Relaxed surfaces of Sr4Hf3O10 (I4/mmm)

Miller indices refer to the conventional cell with roughly a = 4.1 Å, c = 28.9 Å. A slab's termination, or an adsorbate's site, needn't be the most stable one. Unless it was free, the lattice is the bulk crystal's, which may come from another functional.

A (001) slab (3 Hf, 10 O and 4 Sr atoms), relaxed in r2SCAN:
17
Lattice="4.1121 0 0 0 4.1121 0 0 0 27.8171" pbc="T T F"
O 0 0 7.714
Sr 2.056 2.056 7.989
Hf 0 0 9.737
O 2.056 0 9.787
O 0 2.056 9.787
O 0 0 11.848
Sr 2.056 2.056 11.895
Hf 0 0 13.909
O 2.056 0 13.909
O 0 2.056 13.909
Sr 2.056 2.056 15.922
O 0 0 15.969
O 2.056 0 18.03
O 0 2.056 18.03
Hf 0 0 18.08
Sr 2.056 2.056 19.828
O 0 0 20.103

A (101) slab (18 Hf, 60 O and 24 Sr atoms), relaxed in r2SCAN with the first 36 atoms held:
102
Lattice="8.2242 0 0 -2.0561 14.705 0 0 0 27.6151" pbc="T T F"
Sr 0 11.831 11.772
Sr 4.112 11.831 11.772
O 2.056 13.843 12.056
O 6.168 13.843 12.056
Sr 2.056 1.149 12.34
Sr 6.168 1.149 12.34
O 0 3.202 12.63
O 4.112 3.202 12.63
Sr 2.056 5.028 12.887
Sr 6.168 5.028 12.887
O 2.056 7.407 13.223
O 6.168 7.407 13.223
O 0 9.491 13.518
Hf 2.056 9.45 13.512
O 4.112 9.491 13.518
Hf 6.168 9.45 13.512
O 2.056 11.515 13.803
O 6.168 11.515 13.803
O 0 13.555 14.092
Hf 2.056 13.555 14.092
O 4.112 13.555 14.092
Hf 6.168 13.555 14.092
O 0 0.891 14.38
O 4.112 0.891 14.38
O 2.056 2.914 14.665
O 6.168 2.914 14.665
Hf 0 2.955 14.671
Hf 4.112 2.955 14.671
O 0 4.998 14.96
O 4.112 4.998 14.96
Sr 0 7.378 15.296
Sr 4.112 7.378 15.296
O 2.056 9.204 15.554
O 6.168 9.204 15.554
Sr 0 11.256 15.843
Sr 4.112 11.256 15.843
Sr -0.023 12.659 8.027
O -1.686 14.528 8.025
O 1.793 14.681 8.067
Sr 2.028 1.569 8.49
Sr 5.984 1.576 8.463
O 4.312 3.722 8.534
O -0.062 4.041 8.586
Sr 6.141 5.493 8.923
O -0.014 10.045 8.891
Sr 1.978 5.572 9.128
O 2.028 7.949 9.53
Hf 6.196 9.923 9.523
Hf 2.02 9.951 9.507
O 4.108 10.073 9.496
O 6.165 7.895 9.576
O 1.758 12.056 9.642
O 6.437 12.039 9.666
Hf 6.116 14.09 9.943
O 4.101 13.923 10.038
Hf 2.076 14.084 9.977
O 7.869 1.468 10.249
O -0.007 14.348 10.228
O 4.451 1.44 10.397
O 2.052 3.173 10.502
Hf -0.029 3.489 10.551
Hf 4.114 3.475 10.552
O 6.167 3.8 10.706
O 3.835 5.519 10.846
O 0.3 5.515 11.005
Sr 4.078 7.863 11.189
Sr 0.017 7.845 11.303
O 1.89 9.917 11.45
O 6.337 9.911 11.459
O 2.308 13.207 16.173
O 5.914 13.211 16.173
Sr 6.167 0.673 16.391
Sr 2.057 0.677 16.616
O 4.152 2.498 16.687
O -0.037 2.554 16.702
Sr 2.043 4.514 16.964
Sr 6.18 4.517 16.956
O 2.008 6.868 17.201
O 6.216 6.869 17.205
O 4.112 8.935 17.435
O 0 8.917 17.51
Hf 2.028 8.914 17.644
Hf 6.197 8.918 17.645
O -0.002 12.984 17.947
O 2.208 10.984 17.975
O 6.017 10.989 17.969
Hf 2.085 13.053 18.095
Hf 6.137 13.062 18.094
O 4.116 0.342 18.336
O -0.006 0.358 18.324
Hf 4.129 2.449 18.638
O 4.101 4.454 18.585
O 2.055 2.362 18.732
Hf -0.016 2.47 18.651
O 0.011 4.498 18.664
O 4.113 12.86 18.69
O 6.17 2.401 18.83
Sr 4.113 6.809 19.052
Sr 0.003 6.879 19.121
Sr 4.114 10.395 19.538
O 2.298 8.397 19.567
O 5.923 8.405 19.569

A (110) slab (12 Hf, 40 O and 16 Sr atoms), relaxed in r2SCAN with the first 28 atoms held:
68
Lattice="5.8154 0 0 -2.9077 14.5605 0 0 0 27.0308" pbc="T T F"
Hf 2.908 0 12.062
Sr 0 2.031 12.062
O 2.908 2.061 12.062
Hf 2.908 4.146 12.062
Sr 0 5.948 12.062
O 2.908 6.209 12.062
O 0 8.352 12.062
Sr 2.908 8.612 12.062
Hf 0 10.415 12.062
O 0 12.5 12.062
Sr 2.908 12.529 12.062
O 1.454 0 13.515
O 4.362 0 13.515
O 1.454 4.104 13.515
O 4.362 4.104 13.515
O -1.454 10.456 13.515
O 1.454 10.456 13.515
Hf 0 0 14.969
Sr 2.908 2.031 14.969
O 0 2.061 14.969
Hf 0 4.146 14.969
Sr 2.908 5.948 14.969
O 0 6.209 14.969
O 2.908 8.352 14.969
Sr 0 8.612 14.969
Hf 2.908 10.415 14.969
Sr 0 12.529 14.969
O 2.908 12.5 14.969
O 1.906 0 8.247
O 1.922 4.12 8.226
O -0.986 10.441 8.226
O -0.243 2.035 8.942
O 2.664 12.526 8.942
Hf 0.211 0 9.15
Sr 3.031 2.031 9.175
Hf 0.238 4.082 9.17
Sr 3.086 6.014 9.217
O -0.186 6.082 9.219
Sr 0.178 8.546 9.217
O 2.722 8.479 9.219
Hf 3.145 10.478 9.17
Sr 0.123 12.529 9.175
O 4.158 0 10.41
O 4.168 4.062 10.435
O 1.26 10.498 10.435
O 1.127 0 10.877
O 1.17 4 10.876
O -1.737 10.56 10.876
O 4.035 0 16.154
O 4.078 4 16.155
O 1.17 10.56 16.155
O 1.25 0 16.621
O 1.26 4.062 16.596
O -1.648 10.498 16.596
Sr 0.178 6.014 17.813
O 2.722 6.082 17.812
O -0.186 8.479 17.812
Sr 3.086 8.546 17.813
Hf 3.119 0 17.881
Sr 0.123 2.031 17.856
Hf 3.145 4.082 17.86
Hf 0.238 10.478 17.86
Sr 3.031 12.529 17.856
O 2.664 2.035 18.089
O -0.243 12.526 18.089
O 4.813 0 18.784
O 4.829 4.12 18.805
O 1.922 10.441 18.805

A (101) slab (18 Hf, 60 O and 24 Sr atoms), relaxed in r2SCAN with the first 36 atoms held:
102
Lattice="8.2242 0 0 -2.0561 14.705 0 0 0 27.6151" pbc="T T F"
O 2.056 14.417 11.772
O 6.168 14.417 11.772
Sr 2.056 1.724 12.056
Sr 6.168 1.724 12.056
O 0 3.777 12.346
O 4.112 3.777 12.346
Sr 2.056 5.602 12.603
Sr 6.168 5.602 12.603
O 2.056 7.982 12.939
O 6.168 7.982 12.939
Hf 2.056 10.025 13.228
Hf 6.168 10.025 13.228
O 0 10.066 13.234
O 4.112 10.066 13.234
O 2.056 12.09 13.519
O 6.168 12.09 13.519
O 0 14.13 13.808
Hf 2.056 14.13 13.808
O 4.112 14.13 13.808
Hf 6.168 14.13 13.808
O 0 1.466 14.096
O 4.112 1.466 14.096
Hf 0 3.53 14.387
O 2.056 3.489 14.381
Hf 4.112 3.53 14.387
O 6.168 3.489 14.381
O 0 5.573 14.676
O 4.112 5.573 14.676
Sr 0 7.953 15.012
Sr 4.112 7.953 15.012
O 2.056 9.779 15.27
O 6.168 9.779 15.27
Sr 0 11.831 15.559
Sr 4.112 11.831 15.559
O 2.056 13.843 15.843
O 6.168 13.843 15.843
O 0.003 0.795 7.811
Sr 1.801 2.308 8.311
Sr 6.427 2.307 8.311
O -0.008 4.297 8.281
O 4.117 4.77 8.309
Sr 2.073 6.178 8.805
Sr 6.166 6.163 8.781
O -0.002 10.567 9.124
O 4.113 10.602 9.14
O 2.07 8.512 9.267
O 6.154 8.491 9.28
Hf 2.057 10.55 9.268
Hf 6.167 10.535 9.255
O 2.035 12.668 9.441
O 4.127 2.03 9.506
O 6.184 12.607 9.569
Hf 6.169 14.628 9.596
O 6.139 0.142 9.793
O 2.084 0.182 9.8
Hf 2.055 14.6 9.836
O -0.026 2.035 10.186
Hf 4.111 4.084 10.21
O 2.065 3.974 10.323
O 6.156 4.026 10.333
Hf 0.001 4.082 10.327
O 0.024 6.129 10.599
O 4.074 6.094 10.728
Sr 0.001 8.513 10.92
Sr 4.111 8.489 10.936
O 6.175 10.449 11.209
O 2.047 10.48 11.205
Sr -0.099 12.409 11.445
Sr 4.216 12.412 11.437
Sr 2.155 1.146 16.17
Sr 6.064 1.143 16.178
O 0.009 3.075 16.41
O 4.106 3.106 16.406
Sr 2.055 5.042 16.695
Sr 6.169 5.066 16.679
O 6.206 7.461 16.888
O 2.032 7.426 17.016
Hf 2.055 9.473 17.288
O 4.124 9.529 17.282
O -0.009 9.581 17.292
Hf 6.169 9.471 17.405
O 2.082 11.52 17.429
O -0.028 13.373 17.815
O 4.142 13.413 17.822
Hf 6.169 13.66 17.78
O 4.096 0.948 18.047
Hf 2.055 13.633 18.019
O 6.153 11.525 18.109
O 0.021 0.887 18.174
Hf -0.001 3.005 18.347
O -0.014 5.043 18.348
O 4.127 5.064 18.336
Hf 4.114 3.02 18.36
O 2.058 2.988 18.492
O 6.167 2.953 18.475
Sr -0.017 7.377 18.81
Sr 4.115 7.392 18.834
O 6.164 8.785 19.306
O 2.064 9.258 19.334
Sr 0.255 11.247 19.304
Sr 3.853 11.248 19.304
O 2.053 12.76 19.804

A (001) slab (6 Hf, 20 O and 8 Sr atoms), relaxed in r2SCAN with the first 20 atoms held:
34
Lattice="4.1121 0 0 0 4.1121 0 0 0 42.3777" pbc="T T F"
Hf 0 0 13.909
O 2.056 0 13.909
O 0 2.056 13.909
Sr 2.056 2.056 15.94
O 0 0 15.969
O 2.056 0 18.013
O 0 2.056 18.013
Hf 0 0 18.054
Sr 2.056 2.056 19.857
O 0 0 20.117
O 2.056 2.056 22.261
Sr 0 0 22.521
Hf 2.056 2.056 24.323
O 2.056 0 24.365
O 0 2.056 24.365
Sr 0 0 26.438
O 2.056 2.056 26.408
O 2.056 0 28.469
O 0 2.056 28.469
Hf 2.056 2.056 28.469
O 0 0 7.714
Sr 2.056 2.056 7.989
Hf 0 0 9.737
O 2.056 0 9.787
O 0 2.056 9.787
O 0 0 11.848
Sr 2.056 2.056 11.895
Sr 0 0 30.483
O 2.056 2.056 30.53
O 2.056 0 32.591
O 0 2.056 32.591
Hf 2.056 2.056 32.64
Sr 0 0 34.389
O 2.056 2.056 34.664

A (101) slab (18 Hf, 60 O and 24 Sr atoms), relaxed in r2SCAN+rVV10 with the first 36 atoms held:
102
Lattice="8.2001 0 0 -2.05 14.6656 0 0 0 27.5794" pbc="T T F"
Sr 0 11.8 11.76
Sr 4.1 11.8 11.76
O 2.05 13.806 12.043
O 6.15 13.806 12.043
Sr 2.05 1.146 12.326
Sr 6.15 1.146 12.326
O 0 3.19 12.615
O 4.1 3.19 12.615
Sr 2.05 5.013 12.872
Sr 6.15 5.013 12.872
O 2.05 7.384 13.207
O 6.15 7.384 13.207
Hf 2.05 9.425 13.495
Hf 6.15 9.425 13.495
O 0 9.469 13.501
O 4.1 9.469 13.501
O 2.05 11.484 13.785
O 6.15 11.484 13.785
O 0 13.519 14.073
Hf 2.05 13.519 14.073
O 4.1 13.519 14.073
Hf 6.15 13.519 14.073
O 0 0.889 14.36
O 4.1 0.889 14.36
O 2.05 2.904 14.645
O 6.15 2.904 14.645
Hf 0 2.948 14.651
Hf 4.1 2.948 14.651
O 0 4.989 14.939
O 4.1 4.989 14.939
Sr 0 7.36 15.274
Sr 4.1 7.36 15.274
O 2.05 9.183 15.531
O 6.15 9.183 15.531
Sr 0 11.227 15.82
Sr 4.1 11.227 15.82
Sr -0.018 12.634 8.015
O -1.697 14.512 8.022
O 1.778 14.631 8.054
Sr 2.028 1.579 8.483
Sr 6.008 1.571 8.463
O 4.266 3.753 8.531
O -0.06 3.991 8.57
Sr 6.136 5.483 8.924
O -0.012 10.013 8.87
Sr 1.992 5.548 9.119
O 2.027 7.921 9.528
Hf 2.015 9.922 9.495
Hf 6.18 9.897 9.51
O 4.098 10.052 9.483
O 6.149 7.869 9.579
O 1.746 12.021 9.639
O 6.429 12.006 9.658
Hf 6.102 14.051 9.939
O 4.09 13.876 10.033
Hf 2.071 14.048 9.966
O -0.007 14.317 10.221
O 7.837 1.458 10.262
O 4.443 1.438 10.375
O 2.046 3.157 10.505
Hf -0.025 3.475 10.544
Hf 4.103 3.467 10.544
O 6.148 3.783 10.691
O 3.821 5.506 10.867
O 0.288 5.5 10.983
Sr 4.068 7.846 11.194
Sr 0.02 7.827 11.294
O 1.885 9.891 11.437
O 6.32 9.888 11.446
O 2.307 13.175 16.149
O 5.89 13.179 16.149
Sr 6.149 0.671 16.361
Sr 2.051 0.678 16.575
O -0.036 2.548 16.676
O 4.139 2.489 16.66
Sr 2.037 4.502 16.927
Sr 6.162 4.506 16.92
O 2.009 6.852 17.16
O 6.192 6.853 17.165
O 4.101 8.917 17.405
O 0 8.898 17.474
Hf 2.023 8.892 17.614
Hf 6.179 8.896 17.615
O 2.202 10.957 17.941
O 5.999 10.963 17.935
O -0.002 12.952 17.917
Hf 2.08 13.021 18.07
Hf 6.118 13.03 18.069
O 4.108 0.347 18.302
O -0.01 0.364 18.287
O 4.089 4.449 18.538
Hf 4.117 2.446 18.611
Hf -0.015 2.469 18.625
O 0.012 4.496 18.621
O 2.048 2.358 18.713
O 4.101 12.826 18.675
O 6.152 2.401 18.813
Sr 4.101 6.79 19.012
Sr 0.003 6.866 19.092
O 2.286 8.37 19.536
O 5.912 8.379 19.538
Sr 4.102 10.366 19.51

A (110) slab (12 Hf, 40 O and 16 Sr atoms), relaxed in r2SCAN+rVV10 with the first 28 atoms held:
68
Lattice="5.7983 0 0 -2.8992 14.5216 0 0 0 26.9967" pbc="T T F"
Hf 2.899 0 12.049
Sr 0 2.025 12.049
O 2.899 2.055 12.049
Hf 2.899 4.134 12.049
Sr 0 5.931 12.049
O 2.899 6.196 12.049
O 0 8.325 12.049
Sr 2.899 8.59 12.049
Hf 0 10.387 12.049
O 0 12.466 12.049
Sr 2.899 12.496 12.049
O 1.45 0 13.498
O 4.349 0 13.498
O 1.45 4.09 13.498
O 4.349 4.09 13.498
O -1.45 10.431 13.498
O 1.45 10.431 13.498
Hf 0 0 14.948
Sr 2.899 2.025 14.948
O 0 2.055 14.948
Hf 0 4.134 14.948
Sr 2.899 5.931 14.948
O 0 6.196 14.948
O 2.899 8.325 14.948
Sr 0 8.59 14.948
Hf 2.899 10.387 14.948
Sr 0 12.496 14.948
O 2.899 12.466 14.948
O 1.907 0 8.244
O 1.922 4.11 8.221
O -0.977 10.411 8.221
O -0.245 2.03 8.934
O 2.654 12.492 8.934
Hf 0.208 0 9.139
Sr 3.017 2.027 9.181
Hf 0.236 4.071 9.162
Sr 3.071 6 9.227
O -0.179 6.071 9.235
Sr 0.172 8.521 9.227
O 2.72 8.451 9.235
Hf 3.135 10.451 9.162
Sr 0.118 12.495 9.181
O 4.152 0 10.404
O 4.162 4.047 10.429
O 1.263 10.474 10.429
O 1.125 0 10.866
O 1.17 3.981 10.864
O -1.729 10.54 10.864
O 4.024 0 16.131
O 4.069 3.981 16.133
O 1.17 10.54 16.133
O 1.253 0 16.593
O 1.263 4.047 16.568
O -1.636 10.474 16.568
Sr 0.118 2.027 17.816
Hf 3.135 4.071 17.835
Sr 0.172 6 17.77
O 2.72 6.071 17.762
O -0.179 8.451 17.762
Sr 3.071 8.521 17.77
Hf 0.236 10.451 17.835
Sr 3.017 12.495 17.816
Hf 3.107 0 17.858
O 2.654 2.03 18.063
O -0.245 12.492 18.063
O 4.806 0 18.753
O 4.821 4.11 18.775
O 1.922 10.411 18.775

A (101) slab (18 Hf, 60 O and 24 Sr atoms), relaxed in r2SCAN+rVV10 with the first 36 atoms held:
102
Lattice="8.2001 0 0 -2.05 14.6656 0 0 0 27.5794" pbc="T T F"
O 2.05 14.379 11.76
O 6.15 14.379 11.76
Sr 2.05 1.719 12.043
Sr 6.15 1.719 12.043
O 0 3.764 12.332
O 4.1 3.764 12.332
Sr 2.05 5.586 12.589
Sr 6.15 5.586 12.589
O 2.05 7.957 12.924
O 6.15 7.957 12.924
O 0 10.042 13.218
Hf 2.05 9.999 13.212
O 4.1 10.042 13.218
Hf 6.15 9.999 13.212
O 2.05 12.057 13.502
O 6.15 12.057 13.502
O 0 14.092 13.79
Hf 2.05 14.092 13.79
O 4.1 14.092 13.79
Hf 6.15 14.092 13.79
O 0 1.462 14.077
O 4.1 1.462 14.077
Hf 0 3.521 14.368
O 2.05 3.477 14.361
Hf 4.1 3.521 14.368
O 6.15 3.477 14.361
O 0 5.562 14.656
O 4.1 5.562 14.656
Sr 0 7.933 14.991
Sr 4.1 7.933 14.991
O 2.05 9.756 15.248
O 6.15 9.756 15.248
Sr 0 11.8 15.536
Sr 4.1 11.8 15.536
O 2.05 13.806 15.82
O 6.15 13.806 15.82
O 0.002 0.797 7.804
Sr 1.799 2.307 8.306
Sr 6.404 2.306 8.306
O -0.004 4.294 8.277
O 4.102 4.751 8.302
Sr 6.147 6.146 8.784
Sr 2.063 6.158 8.801
O -0.002 10.539 9.104
O 4.101 10.564 9.115
Hf 6.148 10.506 9.244
O 2.061 8.48 9.278
O 6.139 8.462 9.286
Hf 2.051 10.517 9.257
O 2.036 12.63 9.434
O 4.109 2.024 9.498
O 6.16 12.57 9.566
Hf 6.151 14.588 9.589
O 2.077 0.177 9.797
O 6.122 0.152 9.792
Hf 2.049 14.561 9.825
O -0.016 2.027 10.18
Hf 4.099 4.069 10.205
O 2.06 3.967 10.323
O 6.139 3.999 10.328
Hf 0.001 4.071 10.321
O 0.015 6.112 10.605
O 4.076 6.077 10.722
Sr -0.001 8.491 10.92
Sr 4.101 8.466 10.934
O 6.155 10.422 11.198
O 2.043 10.459 11.194
Sr -0.096 12.377 11.438
Sr 4.199 12.378 11.434
Sr 2.146 1.143 16.141
Sr 6.051 1.142 16.145
O 0.007 3.06 16.385
O 4.095 3.097 16.382
Sr 6.149 5.053 16.646
Sr 2.051 5.029 16.659
O 6.174 7.442 16.858
O 2.035 7.407 16.974
Hf 2.049 9.449 17.259
O 4.111 9.521 17.251
O -0.01 9.553 17.256
Hf 6.151 9.45 17.375
O 2.066 11.492 17.399
O -0.027 13.342 17.783
O 4.128 13.367 17.787
Hf 6.151 13.624 17.754
O 4.09 0.949 18.013
Hf 2.049 13.597 17.991
O 0.014 0.889 18.145
O 6.141 11.496 18.081
Hf -0.001 3.002 18.323
Hf 4.102 3.014 18.336
O -0.011 5.04 18.302
O 4.111 5.057 18.293
O 2.052 2.98 18.475
O 6.15 2.955 18.464
Sr -0.013 7.362 18.779
Sr 4.103 7.373 18.795
O 6.148 8.769 19.277
O 2.054 9.225 19.303
Sr 0.251 11.213 19.274
Sr 3.846 11.214 19.273
O 2.048 12.723 19.775
